Relaxed surfaces of Hf3GeN (Cmcm)

Miller indices refer to the conventional cell with roughly a = 3.4 Å, b = 11.0 Å, c = 8.6 Å. A slab's termination, or an adsorbate's site, needn't be the most stable one. Unless it was free, the lattice is the bulk crystal's, which may come from another functional.

A (130) slab with S added as an adsorbate (Ge8Hf24N8S), relaxed in RPBE with the first 20 atoms held:
41
Lattice="7.6356 0 0 0 8.6148 0 0 0 23.8141" pbc="T T F"
Ge 2.036 6.461 6.078
Hf 4.685 6.461 6.585
Hf 7.353 4.823 6.678
Hf 7.353 8.1 6.678
Ge 0.731 2.154 6.839
N 5.166 4.311 6.862
N 5.166 8.611 6.862
Hf 2.985 0.47 7.2
Hf 2.985 3.838 7.2
Hf 5.635 2.154 7.338
Ge 7.346 6.461 8.807
Hf 2.473 6.461 8.958
Hf 5.144 4.752 9.181
Hf 5.144 8.171 9.181
N 2.898 0.013 9.414
N 2.898 4.294 9.414
Hf 0.683 0.489 9.578
Hf 0.683 3.818 9.578
Hf 3.405 2.154 9.838
Ge 6.149 2.154 9.969
Ge 4.975 6.461 11.343
Hf 0.089 6.461 11.47
Hf 2.805 4.794 11.715
Hf 2.805 8.128 11.715
N 0.579 4.316 11.895
N 0.579 8.606 11.895
Hf 5.97 0.451 12.131
Hf 5.97 3.856 12.13
Hf 1.016 2.154 12.321
Ge 3.775 2.154 12.551
Hf 5.484 6.461 13.962
Hf 0.512 4.759 14.103
Hf 0.512 8.163 14.103
N 5.977 4.321 14.401
N 5.977 8.601 14.401
Ge 2.744 6.461 14.469
Hf 3.755 0.487 14.721
Hf 3.755 3.82 14.721
Hf 6.414 2.154 14.783
Ge 1.394 2.154 15.155
S 4.581 2.153 16.513

A (130) slab with N added as an adsorbate (Ge8Hf24N9), relaxed in RPBE with the first 20 atoms held:
41
Lattice="7.6356 0 0 0 8.6148 0 0 0 23.8141" pbc="T T F"
Ge 2.036 6.461 6.078
Hf 4.685 6.461 6.585
Hf 7.353 4.823 6.678
Hf 7.353 8.1 6.678
Ge 0.731 2.154 6.839
N 5.166 4.311 6.862
N 5.166 8.611 6.862
Hf 2.985 0.47 7.2
Hf 2.985 3.838 7.2
Hf 5.635 2.154 7.338
Ge 7.346 6.461 8.807
Hf 2.473 6.461 8.958
Hf 5.144 4.752 9.181
Hf 5.144 8.171 9.181
N 2.898 0.013 9.414
N 2.898 4.294 9.414
Hf 0.683 0.489 9.578
Hf 0.683 3.818 9.578
Hf 3.405 2.154 9.838
Ge 6.149 2.154 9.969
Ge 4.997 6.461 11.355
Hf 0.1 6.461 11.474
Hf 2.81 4.811 11.695
Hf 2.81 8.112 11.695
N 0.589 4.315 11.907
N 0.589 8.607 11.907
Hf 5.978 0.467 12.144
Hf 5.978 3.84 12.144
Hf 1.017 2.154 12.337
Ge 3.759 2.154 12.527
Hf 5.504 6.461 13.967
Hf 0.535 4.764 14.117
Hf 0.535 8.159 14.117
N 6.003 4.331 14.385
N 6.003 8.591 14.386
Ge 2.756 6.461 14.459
Hf 3.805 0.553 14.749
Hf 3.804 3.754 14.749
Hf 6.403 2.154 14.818
Ge 1.374 2.154 15.197
N 4.562 2.153 15.767

A (130) slab with CO added as an adsorbate (CGe8Hf24N8O), relaxed in RPBE with the first 20 atoms held:
42
Lattice="7.6356 0 0 0 8.6148 0 0 0 23.8141" pbc="T T F"
Ge 2.036 6.461 6.078
Hf 4.685 6.461 6.585
Hf 7.353 4.823 6.678
Hf 7.353 8.1 6.678
Ge 0.731 2.154 6.839
N 5.166 4.311 6.862
N 5.166 8.611 6.862
Hf 2.985 0.47 7.2
Hf 2.985 3.838 7.2
Hf 5.635 2.154 7.338
Ge 7.346 6.461 8.807
Hf 2.473 6.461 8.958
Hf 5.144 4.752 9.181
Hf 5.144 8.171 9.181
N 2.898 0.013 9.414
N 2.898 4.294 9.414
Hf 0.683 0.489 9.578
Hf 0.683 3.818 9.578
Hf 3.405 2.154 9.838
Ge 6.149 2.154 9.969
Ge 4.988 6.461 11.342
Hf 0.105 6.454 11.473
Hf 2.808 4.792 11.693
Hf 2.808 8.125 11.675
N 0.582 4.308 11.912
N 0.587 8.603 11.91
Hf 5.972 0.446 12.12
Hf 5.971 3.858 12.125
Hf 1.017 2.15 12.337
Ge 3.777 2.164 12.554
Hf 5.478 6.459 13.956
Hf 0.487 4.738 14.125
Hf 0.487 8.163 14.113
N 5.945 4.304 14.414
Ge 2.71 6.458 14.376
N 5.963 8.573 14.414
Hf 6.342 2.131 14.744
Hf 3.769 0.506 14.751
Hf 3.754 3.867 14.758
Ge 1.331 2.101 15.187
C 4.215 2.054 16.086
O 4.295 3.133 16.776
